Relaxed structures: Fm-3m ScS(100) on P4/nmm ThOTe(001)

5 cells of ScS(100) on 4 of ThOTe(001), with [031] along [100]; the film is strained by +0.4% and +0.4% in the plane and +0.1% along its normal. The learned potential PET-MAD placed the film on the substrate, for up to three pairs of terminations. DFT then relaxed up to 6 Å on each side of the interface, with the rest of the substrate held and the rest of the film rigid, and the same atoms of each slab alone.

The interface (24 O, 25 S, 25 Sc, 24 Te and 24 Th atoms), relaxed in r2SCAN+rVV10:
122
Lattice="8.2614 0 0 0 8.2614 0 0 0 48" pbc="T T F"
Te 2.063 0 6.809
Te 6.193 0 6.809
Te 2.063 4.131 6.809
Te 6.193 4.131 6.809
Th 4.127 2.065 8.361
Th 8.258 2.065 8.361
Th 4.127 6.196 8.361
Th 8.258 6.196 8.361
O 0 -0.001 9.602
O 4.131 -0.001 9.602
O 2.065 2.066 9.603
O 6.196 2.066 9.603
O 0 4.13 9.602
O 4.131 4.13 9.602
O 2.065 6.196 9.603
O 6.196 6.196 9.603
Th 2.063 0.001 10.87
Th 6.194 0.001 10.87
Th 2.063 4.132 10.87
Th 6.194 4.132 10.87
Te 0 2.065 12.338
Te 4.131 2.065 12.338
Te 0 6.196 12.338
Te 4.131 6.196 12.338
Te 2.065 0 14.466
Te 6.196 0 14.466
Te 2.065 4.131 14.466
Te 6.196 4.131 14.466
Th 0 2.065 15.954
Th 4.131 2.065 15.954
Th 0 6.196 15.954
Th 4.131 6.196 15.954
O 0 0 17.235
O 4.131 0 17.235
O 2.065 2.065 17.235
O 6.196 2.065 17.235
O 0 4.131 17.235
O 4.131 4.131 17.235
O 2.065 6.196 17.235
O 6.196 6.196 17.235
Th 2.065 0 18.516
Th 6.196 0 18.516
Th 2.065 4.131 18.516
Th 6.196 4.131 18.516
Te 0 2.065 20.004
Te 4.131 2.065 20.004
Te 0 6.196 20.004
Te 4.131 6.196 20.004
Te 2.065 0 22.132
Te 6.196 0 22.132
Te 2.065 4.131 22.132
Te 6.196 4.131 22.132
Th -0.001 2.066 23.532
Th 4.13 2.065 23.532
Th 0 6.196 23.532
Th 4.13 6.196 23.532
O 8.261 0.027 24.877
O 2.039 2.074 24.898
O 6.168 2.065 24.877
O 4.121 4.104 24.899
O 0.009 4.157 24.898
O 2.091 6.187 24.899
O 6.223 6.196 24.877
O 4.131 8.233 24.877
Th 2.065 0 26.071
Th 6.195 0 26.077
Th 2.065 4.13 26.096
Th 6.196 4.131 26.071
Te 4.031 1.929 27.745
Te 8.124 2.163 27.744
Te 4.266 6.098 27.745
Te 0.096 6.332 27.745
S 6.181 0.001 30.672
Sc 3.734 0.886 30.841
S 1.27 1.631 30.812
Sc 7.067 2.448 30.842
S 4.55 3.351 30.811
S 7.81 4.912 30.81
Sc 5.294 5.815 30.841
S 2.83 6.632 30.81
Sc 0.367 7.376 30.841
Sc 2.049 4.131 30.978
Sc 6.18 0.001 33.319
S 3.713 0.832 33.414
Sc 1.233 1.643 33.381
S 7.01 2.468 33.414
Sc 4.537 3.315 33.38
Sc 7.822 4.948 33.38
S 5.349 5.795 33.414
Sc 2.865 6.62 33.38
S 0.385 7.431 33.414
S 2.049 4.132 33.463
S 6.18 0.001 36.019
Sc 3.701 0.827 36.019
S 1.223 1.653 36.019
Sc 7.006 2.479 36.019
S 4.528 3.305 36.019
Sc 2.049 4.132 36.019
S 7.832 4.958 36.019
Sc 5.354 5.784 36.019
S 2.875 6.61 36.019
Sc 0.397 7.436 36.019
S 3.7 0.822 38.561
Sc 1.224 1.648 38.642
S 7.005 2.474 38.561
Sc 4.528 3.301 38.642
S 2.048 4.126 38.561
Sc 7.833 4.953 38.642
S 5.352 5.779 38.561
Sc 2.876 6.605 38.642
S 0.395 7.431 38.561
Sc 6.181 8.257 38.642
Sc 3.703 0.823 41.021
Sc 7.008 2.475 41.021
Sc 2.051 4.127 41.021
Sc 5.356 5.779 41.021
Sc 0.399 7.432 41.021
S 1.224 1.648 41.322
S 4.529 3.301 41.322
S 7.833 4.953 41.322
S 2.876 6.605 41.322
S 6.181 8.257 41.322

The strained slab of Fm-3m ScS(100) alone (25 S and 25 Sc atoms), relaxed in r2SCAN+rVV10:
50
Lattice="8.2614 0 0 0 8.2614 0 0 0 24" pbc="T T F"
S 6.18 0.001 6.652
S 1.223 1.654 6.652
S 4.528 3.306 6.652
S 7.832 4.958 6.652
S 2.876 6.611 6.652
Sc 3.702 0.828 6.982
Sc 7.006 2.48 6.982
Sc 2.05 4.132 6.982
Sc 5.354 5.785 6.982
Sc 0.397 7.437 6.982
Sc 6.18 0.002 9.324
Sc 1.223 1.654 9.324
Sc 4.527 3.306 9.324
Sc 7.832 4.959 9.324
Sc 2.875 6.611 9.324
S 3.701 0.828 9.449
S 7.006 2.48 9.449
S 2.049 4.133 9.449
S 5.354 5.785 9.449
S 0.397 7.437 9.449
S 6.18 0.005 12.003
Sc 3.701 0.831 12.003
S 1.223 1.657 12.003
Sc 7.006 2.483 12.003
S 4.527 3.31 12.003
Sc 2.049 4.136 12.003
S 7.832 4.962 12.003
Sc 5.353 5.788 12.003
S 2.875 6.614 12.003
Sc 0.397 7.44 12.003
S 3.7 0.826 14.544
S 7.004 2.478 14.544
S 2.047 4.13 14.544
S 5.352 5.783 14.544
S 0.395 7.435 14.544
Sc 6.18 0 14.625
Sc 1.223 1.653 14.625
Sc 4.528 3.305 14.625
Sc 7.833 4.957 14.625
Sc 2.876 6.609 14.625
Sc 3.703 0.827 17.005
Sc 7.008 2.479 17.005
Sc 2.051 4.131 17.005
Sc 5.355 5.784 17.005
Sc 0.398 7.436 17.005
S 6.181 0 17.305
S 1.224 1.653 17.305
S 4.528 3.305 17.305
S 7.833 4.957 17.305
S 2.876 6.609 17.305
